Relaxed surfaces of Fe5B2W (I4/mcm)

Miller indices refer to the conventional cell with roughly a = 5.6 Å, c = 11.0 Å. A slab's termination, or an adsorbate's site, needn't be the most stable one. Unless it was free, the lattice is the bulk crystal's, which may come from another functional.

A (001) slab (16 B, 40 Fe and 8 W atoms, net moment 3.4 μB), relaxed in r2SCAN with the first 32 atoms held:
64
Lattice="5.4598 0 0 0 5.4598 0 0 0 37.0644" pbc="T T F"
W 0 0 13.336
W 2.73 2.73 13.336
Fe 3.709 0.979 14.876
Fe 0.979 1.751 14.876
Fe 4.481 3.709 14.876
Fe 1.751 4.481 14.876
Fe 0 0 16.319
B 2.1 0.63 16.319
B 4.83 2.1 16.319
Fe 2.73 2.73 16.319
B 0.63 3.359 16.319
B 3.359 4.83 16.319
Fe 3.709 0.979 17.762
Fe 0.979 1.751 17.762
Fe 4.481 3.709 17.762
Fe 1.751 4.481 17.762
W 0 0 19.302
W 2.73 2.73 19.302
Fe 1.751 0.979 20.841
Fe 4.481 1.751 20.841
Fe 0.979 3.709 20.841
Fe 3.709 4.481 20.841
Fe 0 0 22.285
B 3.359 0.63 22.285
B 0.63 2.1 22.285
Fe 2.73 2.73 22.285
B 4.83 3.359 22.285
B 2.1 4.83 22.285
Fe 1.751 0.979 23.728
Fe 4.481 1.751 23.728
Fe 0.979 3.709 23.728
Fe 3.709 4.481 23.728
W 0 0 7.612
W 2.73 2.73 7.612
Fe 1.748 0.982 8.948
Fe 4.478 1.748 8.948
Fe 0.982 3.712 8.948
Fe 3.712 4.478 8.948
Fe 0 0 10.395
B 3.363 0.633 10.402
B 0.633 2.097 10.402
Fe 2.73 2.73 10.395
B 4.827 3.363 10.402
B 2.097 4.827 10.402
Fe 1.759 0.971 11.835
Fe 4.489 1.759 11.835
Fe 0.971 3.701 11.835
Fe 3.701 4.489 11.835
W 0 0 25.261
W 2.73 2.73 25.261
Fe 3.693 0.963 26.73
Fe 0.963 1.767 26.73
Fe 4.497 3.693 26.73
Fe 1.767 4.497 26.73
Fe 0 0 28.219
B 2.096 0.634 28.183
B 4.826 2.096 28.183
Fe 2.73 2.73 28.219
B 0.634 3.364 28.183
B 3.364 4.826 28.183
Fe 3.689 0.959 29.558
Fe 0.959 1.771 29.558
Fe 4.501 3.689 29.558
Fe 1.771 4.501 29.558
